Relaxed structures from a DFT study of C on O's site in HfO2 (P21/c); at a 4-fold site of O

They can include metastable forms, forms that only their symmetry keeps from distorting, and reference structures, such as a clean host or a free molecule. Many lattices were held, and may come from another functional. Learned potentials proposed many of the starting structures, and made any amorphous part.

A supercell with the defect (1 C, 32 Hf and 63 O atoms, charge -2), relaxed in r2SCAN:
96
Lattice="1.7293 0 -10.4475 9.3624 0 5.2101 -5.1136 -10.3633 0.0068" pbc="T T T"
O -1.322 -8.613 -9.629
Hf 0.414 -2.367 -9.361
Hf -2.492 -10.15 -8.929
O -0.766 -6.047 -8.653
O 4.365 -0.84 -8.674
O 1.05 -9.024 -7.946
O 1.028 -3.842 -7.939
O 1.578 -1.338 -7.829
O 1.542 -6.524 -7.722
O -1.732 -9.498 -7.034
O 3.354 -4.36 -7.024
Hf 5.066 -5.396 -6.76
Hf 5.092 -0.225 -6.754
Hf -0.017 -5.399 -6.745
Hf 2.182 -8 -6.304
Hf 7.299 -2.81 -6.314
Hf 2.134 -2.726 -6.272
O 3.969 -1.767 -6.072
O -1.193 -6.904 -6.033
O 3.919 -6.932 -6.041
O 0.622 -9.122 -5.328
O 5.735 -9.111 -5.341
O 0.604 -4.001 -5.317
O 5.746 -3.937 -5.345
C 1.121 -1.242 -5.154
O 1.125 -6.474 -5.106
O 6.22 -6.443 -5.116
O 6.242 -1.261 -5.113
O 2.942 -8.657 -4.414
O -2.177 -8.637 -4.428
O 2.978 -3.509 -4.422
O 8.047 -3.467 -4.429
Hf -0.408 -2.323 -4.183
Hf -0.466 -7.566 -4.136
Hf 4.662 -7.564 -4.139
Hf 4.647 -2.372 -4.148
Hf -3.393 -10.177 -3.738
Hf 1.769 -10.16 -3.668
Hf 1.756 -4.962 -3.71
Hf 6.871 -4.966 -3.711
O -1.631 -6.051 -3.417
O 3.476 -6.073 -3.419
O 3.503 -0.854 -3.425
O 8.582 -0.895 -3.422
O 0.176 -9.025 -2.72
O 5.323 -9.027 -2.736
O 5.299 -3.856 -2.737
O 0.205 -3.847 -2.717
O 0.679 -6.52 -2.498
O 5.795 -6.519 -2.509
O 0.66 -1.326 -2.455
O 5.783 -1.341 -2.511
O -2.618 -9.503 -1.754
O 2.483 -9.485 -1.79
O 2.504 -4.315 -1.809
O 7.613 -4.323 -1.824
Hf -0.879 -5.392 -1.529
Hf 4.222 -5.398 -1.532
Hf 4.208 -0.216 -1.537
Hf 9.39 -0.244 -1.498
Hf 1.33 -7.993 -1.085
Hf 6.442 -8 -1.098
Hf 1.312 -2.807 -1.1
Hf 6.433 -2.814 -1.09
O -2.064 -6.901 -0.816
O 3.032 -6.879 -0.804
O 3.045 -1.739 -0.825
O 8.05 -1.677 -0.83
O -0.244 -9.099 -0.11
O 4.834 -8.988 -0.141
O -0.25 -3.92 -0.11
O 4.825 -3.919 -0.117
O 0.239 -6.422 0.117
O 5.372 -6.404 0.095
O 0.247 -1.251 0.088
O 5.334 -1.249 0.108
O 2.059 -8.619 0.824
O 7.163 -3.485 0.766
O 2.051 -3.437 0.816
Hf -1.319 -7.551 1.082
Hf 3.807 -7.552 1.08
Hf 3.786 -2.373 1.078
Hf 0.897 -10.148 1.524
Hf 6.011 -4.949 1.509
Hf 0.894 -4.948 1.551
O 2.62 -6.032 1.785
O 7.699 -0.871 1.813
O 4.41 -9.025 2.499
O 4.437 -3.844 2.496
O 4.929 -6.521 2.712
O 4.927 -1.338 2.717
O 1.618 -9.506 3.427
O 6.755 -4.31 3.409
Hf 8.469 -0.223 3.68
Hf 5.574 -7.998 4.119
O 7.287 -1.723 4.411

A supercell with the defect (1 C, 32 Hf and 63 O atoms, charge -2), relaxed in HSE06:
96
Lattice="1.7293 0 -10.4475 9.3624 0 5.2101 -5.1136 -10.3633 0.0068" pbc="T T T"
O -1.311 -8.632 -9.646
Hf 0.41 -2.367 -9.362
Hf -2.489 -10.151 -8.929
O 4.354 -0.858 -8.656
O -0.778 -6.065 -8.635
O 1.061 -9.026 -7.954
O 1.037 -3.845 -7.947
O 1.567 -1.335 -7.825
O 1.53 -6.522 -7.713
O -1.723 -9.483 -7.05
O 3.368 -4.343 -7.044
Hf 5.061 -5.397 -6.761
Hf 5.088 -0.227 -6.754
Hf -0.022 -5.399 -6.745
Hf 2.186 -8.001 -6.302
Hf 7.304 -2.811 -6.315
Hf 2.134 -2.722 -6.268
O 3.959 -1.752 -6.055
O -1.205 -6.887 -6.014
O 3.907 -6.914 -6.021
O 5.758 -3.937 -5.353
O 0.632 -9.122 -5.337
O 5.745 -9.109 -5.348
O 0.617 -4.003 -5.325
C 1.113 -1.245 -5.151
O 1.114 -6.478 -5.097
O 6.208 -6.445 -5.107
O 6.231 -1.264 -5.105
O -2.167 -8.654 -4.446
O 2.952 -8.674 -4.431
O 2.987 -3.523 -4.439
O 8.059 -3.485 -4.449
Hf -0.412 -2.32 -4.182
Hf -0.471 -7.566 -4.136
Hf 4.657 -7.563 -4.138
Hf 4.643 -2.372 -4.148
Hf -3.389 -10.18 -3.74
Hf 1.774 -10.161 -3.667
Hf 1.76 -4.961 -3.71
Hf 6.875 -4.965 -3.712
O -1.642 -6.068 -3.399
O 3.465 -6.088 -3.402
O 3.493 -0.87 -3.408
O 8.57 -0.914 -3.402
O 0.186 -9.028 -2.729
O 5.334 -9.028 -2.743
O 5.31 -3.858 -2.746
O 0.217 -3.849 -2.724
O 0.667 -6.519 -2.49
O 5.783 -6.516 -2.5
O 5.772 -1.339 -2.503
O 0.65 -1.325 -2.448
O -2.605 -9.485 -1.771
O 2.492 -9.469 -1.808
O 2.515 -4.299 -1.827
O 7.625 -4.305 -1.843
Hf -0.884 -5.392 -1.528
Hf 4.217 -5.398 -1.531
Hf 4.204 -0.216 -1.537
Hf 9.386 -0.247 -1.495
Hf 1.335 -7.994 -1.085
Hf 6.446 -8 -1.098
Hf 1.316 -2.808 -1.101
Hf 6.438 -2.814 -1.091
O -2.076 -6.883 -0.797
O 3.022 -6.864 -0.787
O 3.034 -1.722 -0.808
O 8.038 -1.661 -0.809
O -0.233 -9.097 -0.118
O 4.843 -8.985 -0.148
O -0.239 -3.917 -0.119
O 4.836 -3.914 -0.126
O 0.227 -6.422 0.125
O 5.359 -6.403 0.104
O 0.236 -1.253 0.094
O 5.323 -1.249 0.117
O 7.174 -3.505 0.746
O 2.07 -8.635 0.806
O 2.063 -3.455 0.796
Hf 3.804 -7.553 1.079
Hf -1.324 -7.55 1.082
Hf 3.782 -2.372 1.077
Hf 0.902 -10.146 1.524
Hf 6.016 -4.948 1.509
Hf 0.9 -4.946 1.552
O 2.609 -6.052 1.803
O 7.691 -0.883 1.829
O 4.422 -9.028 2.491
O 4.449 -3.845 2.487
O 4.917 -6.521 2.721
O 4.917 -1.336 2.725
O 1.63 -9.487 3.41
O 6.766 -4.293 3.391
Hf 8.466 -0.223 3.68
Hf 5.579 -7.999 4.12
O 7.275 -1.705 4.43

A supercell with the defect (1 C, 32 Hf and 63 O atoms, charge -2), relaxed in PBEsol:
96
Lattice="1.7293 0 -10.4475 9.3624 0 5.2101 -5.1136 -10.3633 0.0068" pbc="T T T"
O -1.32 -8.614 -9.63
Hf 0.414 -2.363 -9.361
Hf -2.495 -10.146 -8.929
O -0.769 -6.047 -8.651
O 4.363 -0.842 -8.671
O 1.051 -9.024 -7.945
O 1.028 -3.841 -7.937
O 1.576 -1.338 -7.829
O 1.541 -6.525 -7.725
O -1.729 -9.498 -7.036
O 3.355 -4.361 -7.024
Hf 5.067 -5.401 -6.76
Hf 5.094 -0.231 -6.754
Hf -0.014 -5.404 -6.745
Hf 2.18 -8.005 -6.305
Hf 7.296 -2.815 -6.315
Hf 2.13 -2.732 -6.273
O 3.964 -1.766 -6.07
O -1.196 -6.904 -6.032
O 3.917 -6.934 -6.04
O 0.622 -9.123 -5.326
O 5.735 -9.112 -5.338
O 0.602 -3.999 -5.315
O 5.746 -3.939 -5.343
C 1.127 -1.242 -5.155
O 1.124 -6.471 -5.109
O 6.219 -6.442 -5.118
O 6.241 -1.26 -5.116
O 2.943 -8.656 -4.415
O -2.175 -8.638 -4.43
O 2.98 -3.509 -4.423
O 8.049 -3.468 -4.431
Hf -0.404 -2.318 -4.183
Hf -0.464 -7.56 -4.136
Hf 4.663 -7.559 -4.138
Hf 4.648 -2.366 -4.148
Hf -3.396 -10.169 -3.736
Hf 1.766 -10.155 -3.668
Hf 1.754 -4.957 -3.71
Hf 6.868 -4.961 -3.711
O -1.633 -6.05 -3.416
O 3.474 -6.072 -3.418
O 3.5 -0.852 -3.425
O 8.579 -0.895 -3.42
O 0.177 -9.024 -2.718
O 5.323 -9.026 -2.733
O 5.3 -3.854 -2.735
O 0.206 -3.846 -2.715
O 0.678 -6.521 -2.501
O 5.794 -6.52 -2.51
O 0.66 -1.327 -2.459
O 5.782 -1.342 -2.513
O -2.617 -9.504 -1.756
O 2.486 -9.487 -1.791
O 2.506 -4.315 -1.81
O 7.616 -4.322 -1.825
Hf -0.877 -5.396 -1.528
Hf 4.225 -5.403 -1.531
Hf 4.211 -0.221 -1.537
Hf 9.394 -0.249 -1.498
Hf 1.328 -7.998 -1.085
Hf 6.44 -8.006 -1.098
Hf 1.31 -2.811 -1.1
Hf 6.433 -2.818 -1.09
O -2.066 -6.901 -0.815
O 3.031 -6.88 -0.803
O 3.043 -1.739 -0.824
O 8.05 -1.674 -0.826
O -0.243 -9.1 -0.109
O 4.833 -8.992 -0.137
O -0.249 -3.921 -0.108
O 4.827 -3.919 -0.115
O 0.239 -6.42 0.114
O 5.371 -6.405 0.094
O 0.246 -1.251 0.086
O 5.335 -1.248 0.106
O 2.06 -8.617 0.824
O 7.168 -3.485 0.765
O 2.054 -3.437 0.813
Hf -1.317 -7.547 1.082
Hf 3.809 -7.547 1.081
Hf 3.789 -2.369 1.078
Hf 0.896 -10.143 1.523
Hf 0.892 -4.942 1.55
Hf 6.01 -4.943 1.508
O 2.618 -6.031 1.785
O 7.699 -0.868 1.812
O 4.409 -9.024 2.502
O 4.438 -3.843 2.497
O 4.928 -6.522 2.711
O 4.927 -1.339 2.714
O 1.619 -9.507 3.426
O 6.757 -4.311 3.408
Hf 8.471 -0.228 3.681
Hf 5.571 -8.002 4.12
O 7.285 -1.724 4.412

A supercell with the defect (1 C, 32 Hf and 63 O atoms, charge -2), relaxed in RPBE:
96
Lattice="1.7293 0 -10.4475 9.3624 0 5.2101 -5.1136 -10.3633 0.0068" pbc="T T T"
O -1.347 -8.574 -9.593
Hf 0.416 -2.367 -9.363
Hf -2.493 -10.148 -8.93
O -0.741 -6.007 -8.691
O 4.391 -0.802 -8.711
O 1.034 -9.019 -7.935
O 1.012 -3.835 -7.929
O 1.595 -1.343 -7.835
O 1.557 -6.529 -7.735
O -1.752 -9.532 -7.003
O 3.326 -4.4 -6.985
Hf 5.069 -5.395 -6.76
Hf 5.096 -0.225 -6.754
Hf -0.013 -5.399 -6.747
Hf 2.18 -8 -6.304
Hf 7.294 -2.811 -6.313
Hf 2.133 -2.726 -6.274
O 3.945 -6.972 -6.08
O -1.169 -6.942 -6.071
O 3.988 -1.8 -6.107
O 0.607 -9.126 -5.316
O 5.72 -9.116 -5.332
O 0.585 -3.999 -5.307
O 5.729 -3.941 -5.333
C 1.137 -1.238 -5.16
O 1.14 -6.465 -5.118
O 6.235 -6.437 -5.129
O 6.256 -1.254 -5.124
O -2.199 -8.603 -4.393
O 2.918 -8.619 -4.379
O 2.959 -3.477 -4.386
O 8.022 -3.429 -4.392
Hf -0.397 -2.321 -4.188
Hf -0.461 -7.565 -4.138
Hf 4.667 -7.564 -4.141
Hf 4.65 -2.369 -4.148
Hf -3.399 -10.177 -3.738
Hf 1.766 -10.158 -3.665
Hf 1.751 -4.961 -3.708
Hf 6.866 -4.965 -3.709
O -1.608 -6.014 -3.453
O 3.498 -6.039 -3.453
O 8.608 -0.854 -3.461
O 3.523 -0.817 -3.458
O 0.16 -9.02 -2.708
O 5.309 -9.023 -2.726
O 5.284 -3.85 -2.725
O 0.189 -3.841 -2.709
O 0.695 -6.525 -2.51
O 5.811 -6.524 -2.52
O 0.676 -1.33 -2.468
O 5.797 -1.346 -2.52
O 2.463 -9.522 -1.753
O 2.479 -4.353 -1.773
O 7.589 -4.361 -1.787
O -2.645 -9.544 -1.715
Hf -0.875 -5.392 -1.531
Hf 4.226 -5.4 -1.533
Hf 4.21 -0.217 -1.537
Hf 9.398 -0.245 -1.499
Hf 1.325 -7.995 -1.083
Hf 6.439 -8.001 -1.096
Hf 1.309 -2.808 -1.098
Hf 6.428 -2.816 -1.087
O -2.039 -6.939 -0.854
O 3.07 -1.779 -0.86
O 8.078 -1.714 -0.87
O 3.053 -6.914 -0.837
O -0.26 -9.105 -0.099
O 4.82 -8.999 -0.13
O -0.264 -3.926 -0.1
O 4.809 -3.927 -0.104
O 0.256 -6.417 0.106
O 5.389 -6.404 0.084
O 0.261 -1.247 0.078
O 5.35 -1.246 0.097
O 7.141 -3.445 0.803
O 2.034 -8.581 0.863
O 2.026 -3.399 0.853
Hf -1.315 -7.55 1.08
Hf 3.808 -7.55 1.081
Hf 3.79 -2.373 1.078
Hf 0.892 -10.148 1.525
Hf 6.008 -4.947 1.51
Hf 0.889 -4.947 1.551
O 2.645 -5.99 1.748
O 7.72 -0.839 1.778
O 4.392 -9.021 2.509
O 4.421 -3.839 2.508
O 4.944 -6.525 2.701
O 4.942 -1.343 2.706
O 6.73 -4.349 3.446
O 1.592 -9.547 3.465
Hf 8.472 -0.225 3.678
Hf 5.57 -7.997 4.119
O 7.311 -1.763 4.374
